Relaxed structures from a DFT study of one In atom on free-standing pristine monolayer 1H-WSe2

They can include metastable forms and reference structures, such as a clean host or a free molecule. Learned potentials proposed many of the starting structures, and made any amorphous part.

A slab (InSe54W27, net moment 1 μB), relaxed in r2SCAN+rVV10:
82
Lattice="14.8463 8.5715 0 -14.8463 8.5715 0 0 0 17" pbc="T T F"
Se -6.603 3.812 5.716
Se -3.309 3.814 5.712
Se -0.001 3.812 5.746
Se 3.306 3.814 5.713
Se 6.601 3.812 5.716
Se -8.253 6.669 5.714
Se -4.954 6.669 5.716
Se -1.654 6.663 5.72
Se 1.652 6.663 5.72
Se 4.952 6.668 5.716
Se 8.251 6.669 5.714
Se -13.196 9.523 5.747
Se -9.899 9.528 5.719
Se -6.6 9.525 5.711
Se -3.301 9.522 5.711
Se -0.001 9.519 5.714
Se 3.299 9.522 5.711
Se 6.598 9.525 5.711
Se 9.897 9.528 5.719
Se 13.194 9.523 5.749
Se -4.948 12.381 5.711
Se -1.65 12.377 5.716
Se 1.648 12.377 5.716
Se 4.946 12.381 5.711
Se -3.296 15.237 5.719
Se -0.001 15.228 5.712
Se 3.294 15.237 5.72
W -3.322 1.932 7.388
W 0.001 1.907 7.401
W 3.319 1.931 7.388
W -4.954 4.764 7.383
W -1.684 4.766 7.388
W 1.681 4.766 7.388
W 4.951 4.764 7.383
W 8.253 4.764 7.377
W -9.899 7.62 7.382
W -6.604 7.623 7.377
W -3.303 7.623 7.379
W -0.001 7.618 7.382
W 3.301 7.623 7.379
W 6.602 7.623 7.377
W 9.898 7.62 7.382
W -8.245 10.476 7.379
W -4.95 10.476 7.376
W -1.652 10.47 7.377
W 1.65 10.47 7.377
W 4.948 10.476 7.376
W 8.243 10.476 7.379
W -3.302 13.33 7.379
W -0.001 13.329 7.383
W 3.3 13.329 7.379
W 6.591 13.335 7.377
W -1.638 16.157 7.388
W 1.635 16.159 7.388
Se -0.001 3.85 9.043
Se -8.249 6.666 9.043
Se -4.957 6.675 9.042
Se -1.659 6.677 9.045
Se 1.657 6.677 9.046
Se 4.955 6.674 9.042
Se 8.247 6.666 9.043
Se -13.163 9.504 9.042
Se -9.885 9.525 9.046
Se -6.597 9.525 9.042
Se -3.303 9.526 9.042
Se -0.001 9.524 9.043
Se 3.301 9.525 9.042
Se 6.595 9.525 9.042
Se 9.883 9.525 9.046
Se 13.161 9.504 9.04
Se -8.239 12.383 9.042
Se -4.95 12.378 9.042
Se -1.654 12.371 9.042
Se 1.652 12.371 9.042
Se 4.948 12.378 9.042
Se 8.237 12.383 9.042
Se -3.306 15.226 9.046
Se 3.303 15.226 9.045
Se -3.322 3.822 9.064
Se 3.32 3.822 9.063
Se -0.001 15.212 9.064
In -0.005 1.901 11.289

A slab (InSe54W27, net moment 1 μB), relaxed in r2SCAN+rVV10:
82
Lattice="14.8463 8.5715 0 -14.8463 8.5715 0 0 0 17" pbc="T T F"
Se -3.301 3.796 5.628
Se 0.001 3.796 5.628
Se 3.301 3.8 5.623
Se -8.247 6.658 5.623
Se -4.949 6.655 5.624
Se -1.65 6.653 5.623
Se 1.648 6.655 5.624
Se 4.947 6.658 5.623
Se 8.243 6.661 5.62
Se -13.199 9.516 5.625
Se -9.897 9.516 5.623
Se -6.597 9.515 5.622
Se -3.298 9.512 5.625
Se -0.002 9.512 5.625
Se 3.297 9.515 5.622
Se 6.596 9.516 5.623
Se 9.899 9.516 5.625
Se 13.196 9.518 5.608
Se -8.245 12.374 5.624
Se -4.943 12.374 5.628
Se -1.65 12.359 5.595
Se 1.643 12.374 5.628
Se 4.945 12.374 5.624
Se 8.245 12.372 5.623
Se -3.3 15.228 5.64
Se 0 15.228 5.64
Se 3.303 15.232 5.62
W -0.01 1.887 7.293
W -4.953 4.752 7.291
W -1.65 4.751 7.292
W 1.653 4.752 7.291
W 4.95 4.753 7.289
W 8.246 4.762 7.29
W -13.176 7.619 7.29
W -9.896 7.611 7.289
W -6.597 7.611 7.289
W -3.298 7.606 7.29
W -0.002 7.606 7.29
W 3.297 7.611 7.289
W 6.596 7.611 7.289
W 9.876 7.619 7.29
W 13.196 7.646 7.294
W -11.546 10.47 7.291
W -8.245 10.467 7.289
W -4.949 10.465 7.289
W -1.65 10.476 7.289
W 1.649 10.465 7.289
W 4.945 10.467 7.289
W 8.246 10.47 7.291
W 11.556 10.458 7.293
W -3.265 13.296 7.285
W -0.036 13.296 7.285
W 3.3 13.334 7.29
W 6.596 13.324 7.289
Se -4.941 12.373 8.949
Se 1.641 12.373 8.948
Se -3.311 15.225 8.95
Se 0.011 15.225 8.949
Se -3.301 3.799 8.957
Se 0.001 3.799 8.957
Se 3.302 3.801 8.957
Se -11.537 6.66 8.96
Se -8.246 6.658 8.955
Se -4.949 6.657 8.955
Se -1.65 6.655 8.957
Se 1.649 6.657 8.955
Se 4.945 6.658 8.955
Se 8.237 6.66 8.96
Se -13.194 9.519 8.961
Se -9.894 9.516 8.956
Se -6.597 9.515 8.956
Se -3.299 9.512 8.954
Se -0.002 9.512 8.954
Se 3.297 9.515 8.956
Se 6.594 9.516 8.956
Se 9.894 9.519 8.961
Se 13.196 9.518 8.984
Se -8.246 12.373 8.955
Se -1.65 12.368 8.988
Se 4.945 12.373 8.955
Se 8.244 12.373 8.957
In -1.649 15.456 11.405

A slab (InSe54W27, net moment 1 μB), relaxed in r2SCAN+rVV10:
82
Lattice="14.8463 8.5715 0 -14.8463 8.5715 0 0 0 17" pbc="T T F"
Se -1.631 0.949 5.64
Se -6.581 3.809 5.623
Se -3.279 3.809 5.625
Se 0.019 3.81 5.609
Se 3.316 3.809 5.625
Se -11.534 6.666 5.628
Se -8.232 6.666 5.624
Se -4.932 6.664 5.623
Se -1.632 6.66 5.628
Se 1.67 6.66 5.628
Se 4.97 6.664 5.624
Se 8.27 6.666 5.624
Se -13.177 9.521 5.64
Se -9.874 9.524 5.62
Se -6.578 9.522 5.623
Se -3.279 9.519 5.624
Se 0.019 9.517 5.623
Se 3.317 9.519 5.624
Se 6.616 9.522 5.623
Se 9.912 9.524 5.62
Se -8.227 12.38 5.623
Se -4.928 12.379 5.622
Se -1.629 12.376 5.625
Se 1.667 12.376 5.625
Se 4.966 12.379 5.622
Se -3.274 15.238 5.627
Se 0.019 15.223 5.594
W -3.301 1.911 7.29
W 0.019 1.938 7.294
W -8.232 4.76 7.289
W -4.931 4.762 7.291
W -1.622 4.751 7.293
W 1.659 4.751 7.293
W 4.969 4.762 7.291
W -9.877 7.626 7.29
W -6.581 7.617 7.289
W -3.284 7.615 7.291
W 0.019 7.615 7.292
W 3.322 7.615 7.291
W 6.619 7.617 7.289
W 9.916 7.626 7.29
W -11.507 10.483 7.29
W -8.227 10.474 7.29
W -4.928 10.475 7.289
W -1.628 10.47 7.29
W 1.666 10.47 7.29
W 4.967 10.475 7.289
W 8.264 10.475 7.289
W -6.576 13.331 7.289
W -3.28 13.329 7.289
W 0.019 13.34 7.289
W 3.318 13.329 7.289
W -1.595 16.16 7.284
W 1.633 16.159 7.284
Se -11.537 6.665 8.948
Se -13.166 9.517 8.949
Se 13.204 9.517 8.949
Se -3.272 15.236 8.948
Se -6.583 3.808 8.956
Se -3.284 3.811 8.961
Se 0.019 3.81 8.983
Se 3.321 3.811 8.961
Se -8.232 6.665 8.955
Se -4.933 6.665 8.957
Se -1.632 6.663 8.957
Se 1.67 6.663 8.957
Se 4.971 6.665 8.957
Se 8.27 6.665 8.955
Se -9.868 9.523 8.96
Se -6.577 9.522 8.955
Se -3.28 9.521 8.955
Se 0.019 9.519 8.957
Se 3.318 9.521 8.955
Se 6.615 9.522 8.955
Se 9.906 9.523 8.96
Se -8.225 12.38 8.956
Se -4.928 12.379 8.956
Se -1.629 12.376 8.954
Se 1.668 12.376 8.954
Se 4.966 12.379 8.956
Se 0.019 15.232 8.988
In 0.018 1.167 11.406

A slab (InSe54W27, net moment 1 μB), relaxed in r2SCAN+rVV10:
82
Lattice="14.8463 8.5715 0 -14.8463 8.5715 0 0 0 17" pbc="T T F"
Se -0.441 14.998 6.647
Se 3.297 4.099 6.719
Se -8.024 6.537 6.73
Se 1.681 1.206 6.825
Se -3.266 3.764 6.832
Se 6.54 3.811 6.831
Se 0.007 3.903 6.818
Se -11.295 6.605 6.807
Se -4.89 6.606 6.821
Se 11.364 6.589 6.811
Se -1.654 6.669 6.821
Se 8.173 6.651 6.822
Se 1.616 6.779 6.818
Se 4.936 6.764 6.822
Se -6.645 9.482 6.832
Se -3.376 9.462 6.817
Se -0.055 9.537 6.826
Se 6.603 9.537 6.821
Se 9.906 9.486 6.826
Se 3.28 9.573 6.833
Se -1.825 12.244 6.803
Se -5.054 12.325 6.829
Se 8.313 12.308 6.822
Se 1.592 12.368 6.846
Se 4.994 12.36 6.826
Se -9.971 9.509 6.888
Se 13.228 9.462 6.869
W -0.026 2.036 8.498
W 3.266 2.421 8.498
W -8.146 4.709 8.498
W -4.906 4.708 8.498
W 8.17 4.749 8.498
W -1.644 4.78 8.498
W 1.657 4.908 8.498
W 4.929 4.877 8.498
W -9.498 7.384 8.498
W 12.97 7.504 8.499
W -6.525 7.552 8.498
W -3.299 7.582 8.498
W 9.806 7.582 8.499
W -0.038 7.657 8.498
W 3.276 7.687 8.498
W 6.576 7.658 8.498
W -11.765 8.498 8.498
W -5.014 10.42 8.498
W -1.758 10.399 8.499
W 8.271 10.433 8.498
W 11.558 10.431 8.499
W -8.272 10.479 8.498
W 1.601 10.482 8.499
W 4.966 10.483 8.499
W -0.226 13.133 8.5
W 3.329 13.245 8.499
W -3.423 13.259 8.499
In 1.19 15.429 8.501
Se -9.97 9.509 10.109
Se 13.228 9.462 10.129
Se 1.682 1.207 10.171
Se -3.266 3.764 10.165
Se 6.54 3.811 10.166
Se 0.007 3.903 10.179
Se -11.294 6.605 10.191
Se -4.89 6.606 10.176
Se 11.363 6.589 10.187
Se -1.654 6.669 10.175
Se 8.173 6.651 10.175
Se 1.616 6.779 10.179
Se 4.936 6.764 10.175
Se -6.645 9.482 10.165
Se -3.377 9.461 10.18
Se -0.055 9.536 10.171
Se 6.603 9.537 10.176
Se 9.906 9.486 10.171
Se 3.28 9.572 10.164
Se -1.825 12.243 10.195
Se -5.055 12.325 10.168
Se 8.313 12.309 10.175
Se 1.592 12.368 10.152
Se 4.994 12.36 10.171
Se 3.297 4.099 10.277
Se -8.023 6.537 10.267
Se -0.441 14.998 10.353

A slab (InSe54W27, net moment 1 μB), relaxed in r2SCAN+rVV10:
82
Lattice="14.8463 8.5715 0 -14.8463 8.5715 0 0 0 17" pbc="T T F"
Se -11.526 6.736 5.744
Se -8.263 6.69 7.445
Se 4.945 6.692 7.428
Se 3.278 9.535 7.446
Se 6.588 9.554 7.435
Se 4.901 12.433 7.435
Se -6.619 3.824 7.465
Se -3.298 3.776 7.507
Se 3.297 3.828 7.496
Se 6.601 3.817 7.451
Se -4.961 6.649 7.452
Se -1.661 6.642 7.464
Se 1.632 6.652 7.47
Se 8.258 6.684 7.452
Se -9.9 9.547 7.475
Se -6.603 9.519 7.465
Se -3.322 9.504 7.452
Se -0.021 9.511 7.465
Se 9.919 9.531 7.499
Se -4.948 12.391 7.478
Se -1.684 12.362 7.519
Se 1.58 12.379 7.51
Se -0.011 3.759 7.555
Se -3.247 15.252 7.564
Se -13.166 9.539 7.69
Se 13.234 9.482 7.658
Se 0.122 15.165 7.781
W -11.999 7.234 7.898
W -8.283 4.799 9.117
W -4.962 4.764 9.135
W 4.965 4.813 9.113
W 8.234 4.778 9.122
W -6.594 7.604 9.135
W -3.318 7.601 9.12
W -0.02 7.612 9.13
W 3.298 7.632 9.109
W 6.588 7.646 9.099
W -1.692 10.428 9.14
W -8.24 10.492 9.137
W -4.961 10.466 9.127
W 1.633 10.451 9.141
W 4.933 10.498 9.106
W 8.227 10.483 9.123
W 3.266 13.274 9.118
W 3.382 2.002 9.235
W -1.671 4.778 9.169
W 1.647 4.781 9.173
W 9.866 7.621 9.16
W -9.773 7.666 9.172
W 11.524 10.478 9.218
W -3.332 13.313 9.193
W -0.093 13.169 9.29
W -0.055 1.983 9.353
W 13.109 7.603 9.361
In 1.021 16.527 10.061
Se -11.576 6.699 10.62
Se -3.34 3.843 10.839
Se 6.6 3.838 10.789
Se 3.365 3.947 10.834
Se -4.954 6.659 10.8
Se -1.675 6.692 10.808
Se 1.653 6.708 10.798
Se 4.956 6.712 10.776
Se 8.195 6.678 10.792
Se -6.595 9.515 10.792
Se -3.341 9.48 10.798
Se -0.019 9.495 10.805
Se 3.309 9.52 10.781
Se 6.571 9.542 10.775
Se 9.829 9.53 10.831
Se -5.01 12.358 10.81
Se 4.933 12.392 10.798
Se 8.211 12.39 10.777
Se -0.037 3.946 10.9
Se -8.203 6.641 10.859
Se 11.397 6.63 10.902
Se -9.836 9.557 10.856
Se -1.783 12.229 10.883
Se 1.667 12.32 10.852
Se 13.099 9.567 10.98
Se 1.767 1.445 11.217
Se -0.386 14.868 11.256

A slab (InSe54W27, net moment 1 μB), relaxed in r2SCAN+rVV10:
82
Lattice="14.8463 8.5715 0 -14.8463 8.5715 0 0 0 17" pbc="T T F"
In -0.001 1.159 5.594
Se -3.303 3.805 8.039
Se -0.001 3.804 8.017
Se 3.301 3.805 8.039
Se -8.252 6.659 8.045
Se -4.953 6.659 8.043
Se -1.652 6.657 8.043
Se 1.65 6.657 8.043
Se 4.951 6.659 8.043
Se 8.25 6.659 8.045
Se -9.888 9.517 8.04
Se -6.597 9.516 8.045
Se -3.3 9.514 8.045
Se -0.001 9.513 8.043
Se 3.298 9.514 8.045
Se 6.595 9.516 8.045
Se 9.886 9.517 8.04
Se -8.245 12.374 8.044
Se -4.948 12.373 8.044
Se -1.649 12.37 8.046
Se 1.648 12.37 8.046
Se 4.946 12.373 8.044
Se 8.243 12.374 8.044
Se -0.001 15.225 8.012
Se -13.186 9.511 8.051
Se 13.184 9.511 8.051
Se -3.292 15.23 8.052
Se 3.29 15.23 8.052
W -0.001 1.933 9.706
W -1.641 4.745 9.707
W 1.639 4.745 9.707
W -4.951 4.756 9.71
W 4.949 4.756 9.71
W -9.898 7.62 9.71
W -6.601 7.611 9.711
W -3.304 7.609 9.709
W -0.001 7.608 9.708
W 3.302 7.609 9.709
W 6.599 7.611 9.711
W 9.896 7.62 9.71
W -11.527 10.476 9.71
W -8.247 10.468 9.711
W -4.948 10.469 9.711
W -1.649 10.464 9.71
W 1.647 10.464 9.71
W 4.946 10.469 9.711
W 8.245 10.468 9.711
W 11.525 10.476 9.71
W -6.596 13.325 9.711
W -3.3 13.323 9.711
W -0.001 13.333 9.711
W 3.298 13.323 9.711
W 6.594 13.325 9.711
W -1.615 16.153 9.716
W 1.613 16.153 9.716
Se -3.298 3.803 11.375
Se -0.001 3.804 11.392
Se 3.296 3.803 11.375
Se -8.252 6.66 11.376
Se -4.952 6.658 11.377
Se -1.652 6.654 11.372
Se 1.65 6.654 11.372
Se 4.95 6.658 11.377
Se 8.25 6.66 11.376
Se -13.198 9.515 11.36
Se -9.894 9.518 11.38
Se -6.598 9.516 11.377
Se -3.299 9.513 11.376
Se -0.001 9.51 11.377
Se 3.297 9.513 11.376
Se 6.596 9.516 11.377
Se 9.892 9.518 11.38
Se 13.196 9.515 11.36
Se -8.247 12.374 11.377
Se -4.948 12.373 11.378
Se -1.649 12.37 11.375
Se 1.647 12.37 11.375
Se 4.946 12.373 11.378
Se 8.245 12.374 11.377
Se -3.295 15.232 11.372
Se -0.001 15.217 11.406
Se 3.293 15.232 11.372

A slab (InSe54W27, net moment 1 μB), relaxed in r2SCAN+rVV10:
82
Lattice="14.8463 8.5715 0 -14.8463 8.5715 0 0 0 17" pbc="T T F"
Se -1.672 0.964 5.594
Se 1.637 0.958 5.64
Se -6.614 3.817 5.623
Se -3.314 3.814 5.625
Se -0.013 3.809 5.627
Se 3.293 3.817 5.619
Se 6.589 3.815 5.623
Se -11.556 6.67 5.608
Se -8.263 6.675 5.627
Se -4.963 6.672 5.623
Se -1.662 6.67 5.621
Se 1.638 6.668 5.623
Se 4.939 6.673 5.622
Se 8.238 6.673 5.621
Se 11.54 6.676 5.627
Se -9.909 9.526 5.624
Se -6.609 9.531 5.623
Se -3.311 9.527 5.622
Se -0.011 9.527 5.623
Se 3.286 9.527 5.623
Se 6.585 9.531 5.623
Se 9.885 9.532 5.625
Se -4.957 12.388 5.623
Se -1.661 12.381 5.619
Se 1.64 12.387 5.624
Se 4.932 12.387 5.628
Se -0.012 15.243 5.64
W -3.303 1.906 7.289
W -0.054 1.894 7.285
W 3.306 1.924 7.29
W -8.262 4.768 7.291
W -4.965 4.767 7.289
W -1.663 4.768 7.289
W 1.647 4.763 7.289
W 4.939 4.769 7.289
W 8.238 4.77 7.288
W -9.921 7.62 7.292
W -6.609 7.628 7.29
W -3.311 7.623 7.288
W -0.013 7.622 7.288
W 3.287 7.623 7.289
W 6.588 7.625 7.288
W 9.884 7.626 7.289
W 13.178 7.669 7.285
W -8.257 10.481 7.29
W -4.959 10.483 7.289
W -1.662 10.479 7.289
W 1.639 10.479 7.29
W 4.934 10.479 7.29
W 8.234 10.485 7.289
W -3.303 13.333 7.289
W -0.015 13.316 7.29
W 3.285 13.351 7.292
W 1.669 16.178 7.294
Se 1.64 0.97 8.95
Se -0.015 3.807 8.948
Se 11.54 6.679 8.948
Se -0.022 15.235 8.95
Se -1.665 0.96 8.988
Se -3.314 3.815 8.954
Se 3.295 3.823 8.959
Se 6.59 3.817 8.955
Se -11.556 6.67 8.983
Se -8.26 6.674 8.957
Se -4.961 6.672 8.955
Se -1.662 6.67 8.955
Se 1.637 6.669 8.954
Se 4.939 6.674 8.954
Se 8.237 6.673 8.955
Se -9.904 9.529 8.96
Se -6.608 9.532 8.956
Se -3.312 9.526 8.954
Se -0.012 9.525 8.956
Se 3.287 9.525 8.956
Se 6.586 9.53 8.955
Se 9.884 9.531 8.954
Se -4.958 12.388 8.954
Se -1.665 12.376 8.96
Se 1.64 12.381 8.96
Se 4.935 12.385 8.957
Se 8.234 12.388 8.956
In -13.836 7.987 11.406
